Relaxed structures from a DFT study of Zr(NMe2)4 adsorbed on hydroxylated rutile SnO2(110), with 4.7 terminal OH and 4.7 bridging OH per nm²

They can include metastable forms and reference structures, such as a clean host or a free molecule. Learned potentials proposed many of the starting structures, and made any amorphous part.

A slab (C8H48N4O108Sn48Zr), relaxed in r2SCAN+rVV10 with the first 90 atoms held:
217
Lattice="11.7086 0 0 4.0184 10.9974 0 0 0 39" pbc="T T F"
H 0.828 0.143 5.003
H 3.453 1.976 5.006
H 6.062 3.806 5
H 8.692 5.643 5.003
H 11.317 7.475 5.007
H 13.927 9.304 5.001
O 2.922 1.295 5.444
O 5.537 3.125 5.444
O 8.164 4.962 5.444
O 10.786 6.794 5.445
O 13.402 8.622 5.445
O 4.319 10.459 5.444
H 6.565 1.755 5.693
H 9.187 3.588 5.692
H 11.807 5.422 5.694
H 2.718 7.256 5.695
H 5.341 9.089 5.694
H 7.963 10.921 5.693
O 7.095 1.01 6.107
O 9.716 2.843 6.107
O 12.337 4.676 6.109
O 3.249 6.51 6.108
O 5.871 8.343 6.108
O 8.492 10.176 6.108
O 9.669 0.12 7.24
O 12.29 1.953 7.241
O 3.202 3.786 7.242
O 5.824 5.619 7.24
O 8.445 7.452 7.241
O 11.066 9.284 7.242
Sn 2.659 1.777 7.392
Sn 5.279 3.61 7.392
Sn 7.901 5.443 7.391
Sn 10.522 7.275 7.392
Sn 13.143 9.109 7.392
Sn 4.056 10.942 7.392
Sn 8.5 1.793 7.465
Sn 11.122 3.626 7.466
Sn 2.034 5.459 7.466
Sn 4.655 7.292 7.465
Sn 7.277 9.125 7.465
Sn 9.898 10.958 7.466
O 4.719 1.633 7.638
O 7.339 3.466 7.635
O 9.961 5.299 7.638
O 12.582 7.132 7.638
O 3.494 8.965 7.635
O 6.116 10.798 7.637
O 7.262 0.776 8.745
O 9.883 2.609 8.745
O 12.504 4.442 8.746
O 3.417 6.274 8.745
O 6.038 8.107 8.745
O 8.659 9.94 8.746
O 11.658 0.071 9.449
O 2.571 1.904 9.449
O 5.192 3.738 9.449
O 7.813 5.571 9.449
O 10.434 7.403 9.45
O 13.056 9.236 9.45
Sn 1.314 0.911 10.747
O 5.114 1.058 10.712
Sn 3.936 2.744 10.747
O 7.735 2.891 10.712
Sn 6.556 4.577 10.747
O 10.356 4.724 10.713
Sn 9.178 6.41 10.747
O 12.977 6.557 10.713
Sn 11.799 8.243 10.747
O 3.89 8.39 10.713
Sn 14.42 10.076 10.748
O 6.511 10.223 10.714
Sn 7.173 0.904 10.802
Sn 9.794 2.737 10.802
Sn 12.415 4.57 10.802
Sn 3.328 6.403 10.802
Sn 5.949 8.236 10.802
Sn 8.57 10.069 10.803
O 9.226 0.759 10.857
O 11.847 2.592 10.857
O 2.76 4.425 10.857
O 5.381 6.258 10.858
O 8.002 8.091 10.858
O 10.623 9.924 10.857
O 2.657 1.782 12.054
O 5.278 3.615 12.054
O 7.899 5.448 12.054
O 10.52 7.28 12.055
O 13.141 9.114 12.055
O 4.054 10.947 12.054
O 12.357 4.642 12.847
O 3.274 6.48 12.846
O 5.895 8.314 12.844
O 8.53 10.136 12.848
O 7.131 0.969 12.852
O 9.749 2.798 12.853
O 9.643 0.163 14.05
O 3.173 3.832 14.03
O 5.797 5.669 14.028
Sn 11.696 0.021 14.097
Sn 2.614 1.856 14.104
O 12.266 1.999 14.062
Sn 5.231 3.684 14.094
Sn 7.844 5.513 14.109
Sn 13.707 5.509 14.148
Sn 10.468 7.348 14.097
O 8.413 7.493 14.058
Sn 7.242 9.18 14.142
Sn 13.094 9.182 14.099
O 11.04 9.329 14.054
Sn 5.854 0.018 14.161
O 4.67 1.692 14.174
Sn 8.465 1.843 14.164
O 7.294 3.527 14.177
Sn 11.081 3.677 14.161
O 9.903 5.362 14.192
O 12.528 7.197 14.194
Sn 4.622 7.344 14.152
O 3.444 9.031 14.192
O 6.066 10.867 14.194
O 12.447 4.521 15.445
O 3.363 6.352 15.448
O 5.985 8.197 15.446
O 8.605 10.022 15.445
O 7.21 0.863 15.48
O 9.819 2.68 15.471
O 5.162 3.794 16.116
O 11.609 0.15 16.154
O 2.565 1.978 16.167
O 7.743 5.601 16.175
O 10.374 7.471 16.151
O 13.005 9.319 16.157
O 10.3 4.783 17.236
O 5.088 1.109 17.333
O 12.93 6.627 17.27
O 3.834 8.452 17.276
O 6.475 10.289 17.28
Sn 1.298 0.972 17.414
O 7.688 2.919 17.401
Sn 9.13 6.446 17.423
Sn 11.765 8.282 17.421
Sn 14.394 10.124 17.43
Sn 3.938 2.825 17.468
Sn 9.752 2.807 17.534
Sn 6.484 4.605 17.486
Sn 12.356 4.649 17.498
Sn 3.287 6.462 17.505
Sn 5.898 8.315 17.5
Sn 8.528 10.13 17.486
Sn 7.125 0.968 17.561
O 2.698 4.475 17.64
O 5.358 6.334 17.645
O 10.601 9.948 17.642
O 9.203 0.794 17.734
O 11.827 2.63 17.652
O 7.977 8.132 17.662
O 5.239 3.662 18.733
O 2.677 1.744 18.804
O 7.938 5.417 18.814
O 10.548 7.229 18.781
O 13.179 9.065 18.796
O 4.119 10.892 18.772
H 3.202 0.997 19.197
H 8.492 4.678 19.207
H 11.083 6.477 19.184
H 13.71 8.312 19.192
H 4.653 10.142 19.177
O 9.601 3.394 19.467
O 12.059 5.099 19.456
O 3.015 6.929 19.468
O 5.64 8.783 19.464
O 8.312 10.597 19.464
O 6.82 0.961 19.645
H 6.032 0.375 19.712
H 11.409 4.458 19.794
H 2.443 6.261 19.872
H 5.074 8.111 19.87
H 7.831 9.894 19.923
H 9.311 2.713 20.12
H 5.652 3.102 20.242
H 11.637 9.598 20.645
H 13.531 10.929 20.567
H 10.888 1.025 20.68
H 10.04 8.869 20.787
H 3.556 3.42 21.066
C 10.034 0.621 21.235
H 5.295 5.173 21.154
H 4.033 1.73 21.303
N 5.642 3.089 21.287
H 6.994 4.701 21.288
C 10.861 9.32 21.361
C 4.239 2.759 21.609
C 5.986 4.478 21.643
N 9.144 1.685 21.676
Zr 7.092 1.377 21.839
H 10.665 3.123 21.965
H 11.273 8.537 22.016
H 10.434 0.046 22.085
N 10.413 10.466 22.128
C 9.853 2.634 22.521
H 8.483 9.703 22.522
H 4.056 2.846 22.678
H 5.954 4.624 22.72
H 9.176 3.411 22.883
C 9.365 10.095 23.053
H 10.303 2.14 23.394
H 9.048 10.955 23.647
H 9.697 9.304 23.744
N 6.766 2.004 23.793
H 8.305 0.54 23.928
H 5.254 3.417 24.167
C 7.666 1.16 24.571
C 5.96 2.782 24.696
H 7.111 0.47 25.224
H 8.336 1.762 25.201
H 6.578 3.434 25.333
H 5.379 2.138 25.376

A slab (C8H48N4O108Sn48Zr), relaxed in r2SCAN+rVV10 with the first 90 atoms held:
217
Lattice="11.7086 0 0 4.0184 10.9974 0 0 0 39" pbc="T T F"
H 0.828 0.143 5.003
H 3.453 1.976 5.006
H 6.062 3.806 5
H 8.692 5.643 5.003
H 11.317 7.475 5.007
H 13.927 9.304 5.001
O 2.922 1.295 5.444
O 5.537 3.125 5.444
O 8.164 4.962 5.444
O 10.786 6.794 5.445
O 13.402 8.622 5.445
O 4.319 10.459 5.444
H 6.565 1.755 5.693
H 9.187 3.588 5.692
H 11.807 5.422 5.694
H 2.718 7.256 5.695
H 5.341 9.089 5.694
H 7.963 10.921 5.693
O 7.095 1.01 6.107
O 9.716 2.843 6.107
O 12.337 4.676 6.109
O 3.249 6.51 6.108
O 5.871 8.343 6.108
O 8.492 10.176 6.108
O 9.669 0.12 7.24
O 12.29 1.953 7.241
O 3.202 3.786 7.242
O 5.824 5.619 7.24
O 8.445 7.452 7.241
O 11.066 9.284 7.242
Sn 2.659 1.777 7.392
Sn 5.279 3.61 7.392
Sn 7.901 5.443 7.391
Sn 10.522 7.275 7.392
Sn 13.143 9.109 7.392
Sn 4.056 10.942 7.392
Sn 8.5 1.793 7.465
Sn 11.122 3.626 7.466
Sn 2.034 5.459 7.466
Sn 4.655 7.292 7.465
Sn 7.277 9.125 7.465
Sn 9.898 10.958 7.466
O 4.719 1.633 7.638
O 7.339 3.466 7.635
O 9.961 5.299 7.638
O 12.582 7.132 7.638
O 3.494 8.965 7.635
O 6.116 10.798 7.637
O 7.262 0.776 8.745
O 9.883 2.609 8.745
O 12.504 4.442 8.746
O 3.417 6.274 8.745
O 6.038 8.107 8.745
O 8.659 9.94 8.746
O 11.658 0.071 9.449
O 2.571 1.904 9.449
O 5.192 3.738 9.449
O 7.813 5.571 9.449
O 10.434 7.403 9.45
O 13.056 9.236 9.45
Sn 1.314 0.911 10.747
O 5.114 1.058 10.712
Sn 3.936 2.744 10.747
O 7.735 2.891 10.712
Sn 6.556 4.577 10.747
O 10.356 4.724 10.713
Sn 9.178 6.41 10.747
O 12.977 6.557 10.713
Sn 11.799 8.243 10.747
O 3.89 8.39 10.713
Sn 14.42 10.076 10.748
O 6.511 10.223 10.714
Sn 7.173 0.904 10.802
Sn 9.794 2.737 10.802
Sn 12.415 4.57 10.802
Sn 3.328 6.403 10.802
Sn 5.949 8.236 10.802
Sn 8.57 10.069 10.803
O 9.226 0.759 10.857
O 11.847 2.592 10.857
O 2.76 4.425 10.857
O 5.381 6.258 10.858
O 8.002 8.091 10.858
O 10.623 9.924 10.857
O 2.657 1.782 12.054
O 5.278 3.615 12.054
O 7.899 5.448 12.054
O 10.52 7.28 12.055
O 13.141 9.114 12.055
O 4.054 10.947 12.054
O 7.125 0.979 12.856
O 9.744 2.808 12.859
O 12.362 4.637 12.853
O 3.278 6.475 12.851
O 5.898 8.307 12.851
O 8.523 10.144 12.853
Sn 11.693 0.019 14.097
O 9.641 0.165 14.052
Sn 2.607 1.852 14.095
O 12.26 1.997 14.062
Sn 5.231 3.685 14.1
O 3.18 3.83 14.059
Sn 7.85 5.517 14.096
Sn 13.707 5.51 14.15
O 5.797 5.662 14.054
Sn 10.471 7.352 14.093
O 8.416 7.497 14.056
Sn 7.241 9.178 14.148
Sn 13.093 9.184 14.096
O 11.04 9.333 14.053
Sn 5.852 0.018 14.157
O 4.668 1.7 14.207
Sn 8.466 1.844 14.164
O 7.287 3.53 14.21
Sn 11.082 3.677 14.168
O 9.908 5.365 14.196
O 12.53 7.198 14.201
Sn 4.622 7.344 14.155
O 3.443 9.03 14.2
O 6.062 10.863 14.2
O 7.209 0.863 15.482
O 9.814 2.682 15.482
O 12.463 4.509 15.455
O 3.37 6.345 15.456
O 5.988 8.184 15.46
O 8.603 10.028 15.452
O 10.378 7.488 16.15
O 11.597 0.148 16.163
O 2.529 1.967 16.159
O 5.155 3.806 16.174
O 7.761 5.629 16.159
O 13.002 9.327 16.156
O 10.309 4.794 17.221
O 5.079 1.13 17.328
O 12.932 6.619 17.261
O 3.841 8.451 17.28
O 6.461 10.288 17.285
Sn 1.277 0.962 17.432
Sn 3.895 2.798 17.429
O 7.669 2.93 17.404
Sn 6.529 4.634 17.448
Sn 9.149 6.461 17.424
Sn 11.767 8.286 17.419
Sn 14.387 10.124 17.439
Sn 7.133 0.952 17.549
Sn 9.75 2.817 17.543
Sn 12.362 4.646 17.505
Sn 3.28 6.473 17.504
Sn 5.901 8.308 17.514
Sn 8.52 10.133 17.488
O 9.197 0.803 17.747
O 11.826 2.633 17.664
O 2.733 4.467 17.677
O 5.355 6.298 17.684
O 7.977 8.133 17.666
O 10.595 9.956 17.657
O 2.682 1.748 18.799
O 5.285 3.597 18.824
O 7.945 5.419 18.793
O 10.555 7.243 18.79
O 13.177 9.049 18.774
O 4.089 10.907 18.803
H 3.21 0.999 19.196
H 5.787 2.859 19.239
H 8.524 4.678 19.175
H 11.091 6.488 19.189
H 13.708 8.29 19.169
H 4.622 10.159 19.207
O 9.604 3.453 19.449
O 8.295 10.62 19.444
O 12.067 5.115 19.455
O 3.002 6.948 19.463
O 5.637 8.779 19.472
O 6.729 1.191 19.602
H 5.913 0.654 19.724
H 11.426 4.472 19.803
H 2.463 6.265 19.888
H 5.091 8.098 19.89
H 7.828 9.923 19.925
H 9.157 2.915 20.163
H 14.404 9.552 20.839
H 6.75 3.834 21.094
H 12.436 8.139 21.063
H 10.322 0.235 21.348
H 3.546 1.437 21.34
H 4.857 2.622 21.313
H 8.184 4.8 21.422
C 14.004 10.224 21.609
N 12.562 10.156 21.668
N 8.419 2.721 21.762
C 7.608 3.931 21.764
H 10.981 8.783 21.817
Zr 7.427 0.854 21.874
C 4.418 1.81 21.898
C 12.073 8.81 21.854
N 5.373 0.764 22.157
H 10.26 3.685 22.153
H 7.984 10.192 22.311
C 9.603 2.916 22.584
H 14.479 9.939 22.561
H 10.184 1.993 22.662
H 4.029 2.25 22.831
H 7.23 4.173 22.77
H 12.395 8.384 22.817
C 8.796 10.668 22.884
H 9.538 9.901 23.119
H 9.342 3.228 23.605
H 4.346 0.007 23.84
N 7.662 0.827 23.998
H 6.212 2.332 24.185
H 13.129 10.333 24.215
C 8.584 0.08 24.81
C 6.91 1.759 24.799
H 9.334 0.732 25.289
H 7.566 2.47 25.328
H 6.323 1.242 25.576
H 12.082 10.556 25.63

A slab (C8H48N4O108Sn48Zr), relaxed in r2SCAN+rVV10 with the first 90 atoms held:
217
Lattice="11.7086 0 0 4.0184 10.9974 0 0 0 39" pbc="T T F"
H 0.828 0.143 5.003
H 3.453 1.976 5.006
H 6.062 3.806 5
H 8.692 5.643 5.003
H 11.317 7.475 5.007
H 13.927 9.304 5.001
O 2.922 1.295 5.444
O 5.537 3.125 5.444
O 8.164 4.962 5.444
O 10.786 6.794 5.445
O 13.402 8.622 5.445
O 4.319 10.459 5.444
H 6.565 1.755 5.693
H 9.187 3.588 5.692
H 11.807 5.422 5.694
H 2.718 7.256 5.695
H 5.341 9.089 5.694
H 7.963 10.921 5.693
O 7.095 1.01 6.107
O 9.716 2.843 6.107
O 12.337 4.676 6.109
O 3.249 6.51 6.108
O 5.871 8.343 6.108
O 8.492 10.176 6.108
O 9.669 0.12 7.24
O 12.29 1.953 7.241
O 3.202 3.786 7.242
O 5.824 5.619 7.24
O 8.445 7.452 7.241
O 11.066 9.284 7.242
Sn 2.659 1.777 7.392
Sn 5.279 3.61 7.392
Sn 7.901 5.443 7.391
Sn 10.522 7.275 7.392
Sn 13.143 9.109 7.392
Sn 4.056 10.942 7.392
Sn 8.5 1.793 7.465
Sn 11.122 3.626 7.466
Sn 2.034 5.459 7.466
Sn 4.655 7.292 7.465
Sn 7.277 9.125 7.465
Sn 9.898 10.958 7.466
O 4.719 1.633 7.638
O 7.339 3.466 7.635
O 9.961 5.299 7.638
O 12.582 7.132 7.638
O 3.494 8.965 7.635
O 6.116 10.798 7.637
O 7.262 0.776 8.745
O 9.883 2.609 8.745
O 12.504 4.442 8.746
O 3.417 6.274 8.745
O 6.038 8.107 8.745
O 8.659 9.94 8.746
O 11.658 0.071 9.449
O 2.571 1.904 9.449
O 5.192 3.738 9.449
O 7.813 5.571 9.449
O 10.434 7.403 9.45
O 13.056 9.236 9.45
Sn 1.314 0.911 10.747
O 5.114 1.058 10.712
Sn 3.936 2.744 10.747
O 7.735 2.891 10.712
Sn 6.556 4.577 10.747
O 10.356 4.724 10.713
Sn 9.178 6.41 10.747
O 12.977 6.557 10.713
Sn 11.799 8.243 10.747
O 3.89 8.39 10.713
Sn 14.42 10.076 10.748
O 6.511 10.223 10.714
Sn 7.173 0.904 10.802
Sn 9.794 2.737 10.802
Sn 12.415 4.57 10.802
Sn 3.328 6.403 10.802
Sn 5.949 8.236 10.802
Sn 8.57 10.069 10.803
O 9.226 0.759 10.857
O 11.847 2.592 10.857
O 2.76 4.425 10.857
O 5.381 6.258 10.858
O 8.002 8.091 10.858
O 10.623 9.924 10.857
O 2.657 1.782 12.054
O 5.278 3.615 12.054
O 7.899 5.448 12.054
O 10.52 7.28 12.055
O 13.141 9.114 12.055
O 4.054 10.947 12.054
O 12.354 4.647 12.845
O 3.276 6.468 12.839
O 5.909 8.308 12.841
O 8.539 10.126 12.849
O 7.127 0.969 12.851
O 9.746 2.802 12.851
O 12.272 2.006 14.046
O 3.163 3.828 14.045
O 5.795 5.666 14.037
Sn 11.703 0.021 14.093
O 9.643 0.164 14.05
Sn 2.609 1.848 14.128
Sn 5.226 3.678 14.091
Sn 7.847 5.511 14.105
Sn 13.702 5.507 14.136
Sn 4.624 7.345 14.123
Sn 10.473 7.346 14.1
O 8.418 7.492 14.064
Sn 7.249 9.179 14.145
Sn 13.1 9.186 14.106
O 11.044 9.324 14.076
Sn 5.847 0.013 14.164
O 4.661 1.689 14.177
Sn 8.465 1.843 14.168
O 7.289 3.528 14.176
Sn 11.087 3.676 14.156
O 9.907 5.362 14.197
O 12.534 7.198 14.195
O 3.448 9.024 14.171
O 6.076 10.861 14.175
O 3.352 6.373 15.427
O 5.967 8.2 15.438
O 7.2 0.85 15.461
O 9.842 2.691 15.457
O 12.44 4.555 15.459
O 8.592 10.016 15.462
O 11.655 0.119 16.117
O 5.125 3.791 16.112
O 2.53 1.946 16.21
O 7.75 5.623 16.167
O 10.407 7.442 16.163
O 13.062 9.285 16.175
O 7.706 2.949 17.233
O 5.062 1.096 17.296
O 10.312 4.788 17.33
Sn 6.5 4.568 17.437
Sn 9.135 6.441 17.433
O 12.965 6.646 17.373
Sn 11.77 8.308 17.421
O 3.854 8.432 17.394
O 6.464 10.242 17.395
Sn 1.256 0.942 17.504
Sn 7.116 0.985 17.535
Sn 3.931 2.797 17.481
Sn 9.755 2.789 17.52
Sn 12.369 4.652 17.516
Sn 3.307 6.452 17.455
Sn 5.905 8.279 17.476
Sn 8.526 10.124 17.521
Sn 14.429 10.172 17.453
O 9.176 0.799 17.61
O 5.352 6.289 17.619
O 7.978 8.109 17.644
O 11.83 2.671 17.666
O 2.723 4.485 17.667
O 10.598 9.951 17.654
O 5.292 3.607 18.74
O 4.019 10.982 18.744
O 7.921 5.4 18.814
O 10.547 7.256 18.801
O 13.15 9.108 18.821
O 2.687 1.745 18.853
H 3.202 0.995 19.249
H 8.451 4.637 19.194
H 11.077 6.522 19.213
H 13.678 8.372 19.189
O 6.961 1.27 19.521
O 9.43 3.219 19.48
O 12.19 5.133 19.501
O 8.208 10.45 19.509
H 6.37 2.042 19.569
O 3.135 6.845 19.553
O 5.801 8.244 19.563
H 8.816 2.54 19.808
H 11.673 4.448 19.946
H 2.424 6.254 19.861
H 6.53 8.81 19.867
H 9.053 10.717 19.902
H 5.066 4.846 20.044
H 4.061 10.076 20.174
H 2.885 4.555 20.916
H 7.689 7.149 20.926
N 4.942 5.084 21.045
H 3.989 3.198 21.152
Zr 4.553 7.458 21.215
N 4.064 9.812 21.184
H 13.66 9.857 21.192
H 7.037 5.046 21.281
H 13.028 7.74 21.301
H 6.122 10.33 21.312
H 0.98 0.695 21.448
C 3.792 4.238 21.43
H 6.246 3.48 21.532
H 10.405 0.402 21.573
C 6.158 4.56 21.697
C 14.494 10.316 21.718
C 5.162 10.644 21.721
C 7.622 7.535 21.944
H 8.148 8.501 21.972
C 13.245 7.319 22.284
H 12.723 6.353 22.35
N 6.24 7.687 22.365
H 3.632 4.297 22.506
N 2.96 7.151 22.491
H 8.168 6.845 22.603
H 6.118 4.756 22.77
H 14.42 10.086 22.782
H 5.196 10.561 22.807
H 12.798 7.987 23.034
C 6.178 8.15 23.738
C 3.21 6.587 23.806
H 4.258 6.301 23.927
H 6.792 9.051 23.873
H 2.602 5.686 23.968
H 5.156 8.404 24.03
H 6.552 7.392 24.443
H 2.959 7.295 24.611

A slab (C8H48N4O108Sn48Zr), relaxed in r2SCAN+rVV10 with the first 90 atoms held:
217
Lattice="11.7086 0 0 4.0184 10.9974 0 0 0 39" pbc="T T F"
H 0.828 0.143 5.003
H 3.453 1.976 5.006
H 6.062 3.806 5
H 8.692 5.643 5.003
H 11.317 7.475 5.007
H 13.927 9.304 5.001
O 2.922 1.295 5.444
O 5.537 3.125 5.444
O 8.164 4.962 5.444
O 10.786 6.794 5.445
O 13.402 8.622 5.445
O 4.319 10.459 5.444
H 6.565 1.755 5.693
H 9.187 3.588 5.692
H 11.807 5.422 5.694
H 2.718 7.256 5.695
H 5.341 9.089 5.694
H 7.963 10.921 5.693
O 7.095 1.01 6.107
O 9.716 2.843 6.107
O 12.337 4.676 6.109
O 3.249 6.51 6.108
O 5.871 8.343 6.108
O 8.492 10.176 6.108
O 9.669 0.12 7.24
O 12.29 1.953 7.241
O 3.202 3.786 7.242
O 5.824 5.619 7.24
O 8.445 7.452 7.241
O 11.066 9.284 7.242
Sn 2.659 1.777 7.392
Sn 5.279 3.61 7.392
Sn 7.901 5.443 7.391
Sn 10.522 7.275 7.392
Sn 13.143 9.109 7.392
Sn 4.056 10.942 7.392
Sn 8.5 1.793 7.465
Sn 11.122 3.626 7.466
Sn 2.034 5.459 7.466
Sn 4.655 7.292 7.465
Sn 7.277 9.125 7.465
Sn 9.898 10.958 7.466
O 4.719 1.633 7.638
O 7.339 3.466 7.635
O 9.961 5.299 7.638
O 12.582 7.132 7.638
O 3.494 8.965 7.635
O 6.116 10.798 7.637
O 7.262 0.776 8.745
O 9.883 2.609 8.745
O 12.504 4.442 8.746
O 3.417 6.274 8.745
O 6.038 8.107 8.745
O 8.659 9.94 8.746
O 11.658 0.071 9.449
O 2.571 1.904 9.449
O 5.192 3.738 9.449
O 7.813 5.571 9.449
O 10.434 7.403 9.45
O 13.056 9.236 9.45
Sn 1.314 0.911 10.747
O 5.114 1.058 10.712
Sn 3.936 2.744 10.747
O 7.735 2.891 10.712
Sn 6.556 4.577 10.747
O 10.356 4.724 10.713
Sn 9.178 6.41 10.747
O 12.977 6.557 10.713
Sn 11.799 8.243 10.747
O 3.89 8.39 10.713
Sn 14.42 10.076 10.748
O 6.511 10.223 10.714
Sn 7.173 0.904 10.802
Sn 9.794 2.737 10.802
Sn 12.415 4.57 10.802
Sn 3.328 6.403 10.802
Sn 5.949 8.236 10.802
Sn 8.57 10.069 10.803
O 9.226 0.759 10.857
O 11.847 2.592 10.857
O 2.76 4.425 10.857
O 5.381 6.258 10.858
O 8.002 8.091 10.858
O 10.623 9.924 10.857
O 2.657 1.782 12.054
O 5.278 3.615 12.054
O 7.899 5.448 12.054
O 10.52 7.28 12.055
O 13.141 9.114 12.055
O 4.054 10.947 12.054
O 7.124 0.979 12.857
O 9.745 2.809 12.861
O 12.364 4.638 12.857
O 3.279 6.474 12.856
O 5.897 8.306 12.856
O 8.521 10.142 12.856
Sn 11.694 0.018 14.098
O 9.641 0.166 14.062
Sn 2.607 1.851 14.095
O 12.26 1.996 14.076
Sn 5.231 3.684 14.098
O 3.179 3.829 14.074
Sn 7.85 5.516 14.094
O 5.797 5.662 14.067
Sn 10.472 7.351 14.091
O 8.416 7.497 14.069
Sn 13.094 9.184 14.097
O 11.04 9.334 14.065
Sn 5.849 0.017 14.151
O 4.668 1.699 14.218
Sn 8.467 1.845 14.155
O 7.287 3.529 14.22
Sn 11.084 3.679 14.167
O 9.908 5.365 14.209
Sn 13.708 5.511 14.153
O 12.531 7.199 14.214
Sn 4.621 7.344 14.158
O 3.443 9.03 14.213
Sn 7.239 9.177 14.15
O 6.062 10.863 14.214
O 7.207 0.866 15.482
O 9.809 2.683 15.487
O 12.459 4.512 15.465
O 3.369 6.347 15.468
O 5.986 8.187 15.471
O 8.604 10.031 15.459
O 11.594 0.147 16.177
O 2.53 1.962 16.17
O 5.159 3.798 16.183
O 7.764 5.622 16.167
O 10.38 7.489 16.157
O 13.004 9.331 16.17
O 10.306 4.789 17.253
O 12.932 6.619 17.281
O 3.843 8.452 17.309
O 6.464 10.29 17.314
Sn 1.274 0.961 17.44
O 5.08 1.129 17.359
Sn 3.891 2.801 17.432
O 7.668 2.929 17.449
Sn 9.149 6.462 17.422
Sn 11.771 8.286 17.423
Sn 7.135 0.949 17.53
Sn 9.755 2.811 17.535
Sn 6.524 4.636 17.451
Sn 12.364 4.644 17.509
Sn 3.282 6.472 17.513
Sn 5.902 8.307 17.521
Sn 8.523 10.128 17.487
Sn 14.387 10.124 17.455
O 11.828 2.632 17.678
O 2.732 4.466 17.693
O 5.356 6.299 17.703
O 7.978 8.132 17.679
O 10.599 9.957 17.686
O 9.191 0.802 17.773
O 2.685 1.746 18.821
O 5.275 3.609 18.843
O 7.939 5.425 18.808
O 10.555 7.233 18.798
O 13.18 9.049 18.803
O 4.086 10.909 18.827
H 3.21 0.992 19.201
H 5.773 2.867 19.247
H 8.507 4.691 19.189
H 11.09 6.474 19.186
H 13.717 8.286 19.183
H 4.621 10.16 19.223
O 9.629 3.414 19.468
O 12.074 5.109 19.469
O 2.996 6.934 19.481
O 5.657 8.773 19.491
O 8.302 10.585 19.47
O 6.665 1.171 19.622
H 5.825 0.658 19.673
H 11.44 4.457 19.814
H 2.432 6.254 19.878
H 5.108 8.09 19.902
H 7.771 9.896 19.894
H 9.177 2.827 20.103
H 11.742 8.458 20.689
H 6.958 4.172 21.119
H 10.392 9.488 21.093
H 14.011 9.112 21.303
H 3.59 2.207 21.353
H 8.582 4.779 21.421
C 11.353 9.112 21.474
H 5.123 3.04 21.617
Zr 7.256 0.963 21.806
C 7.807 4.104 21.803
N 12.268 10.202 21.75
N 8.299 2.743 21.9
C 4.467 2.26 22.013
N 5.147 0.991 22.093
C 13.595 9.752 22.09
H 7.408 10.836 22.078
H 10.342 3.224 22.171
H 14.273 10.598 22.218
H 11.149 8.495 22.364
C 9.529 2.681 22.672
H 8.853 10.001 22.683
C 8.334 10.961 22.656
H 9.858 1.644 22.8
H 7.492 4.497 22.783
H 4.112 2.59 23.003
H 13.6 9.168 23.024
H 4.018 0.217 23.688
H 9.397 3.107 23.677
N 7.159 0.889 24.001
H 6.689 2.925 24.136
H 11.553 9.846 24.238
C 6.658 2.017 24.741
C 11.141 10.688 24.793
H 5.616 1.861 25.068
H 10.113 10.433 25.103
H 7.249 2.19 25.653
H 11.719 10.811 25.721
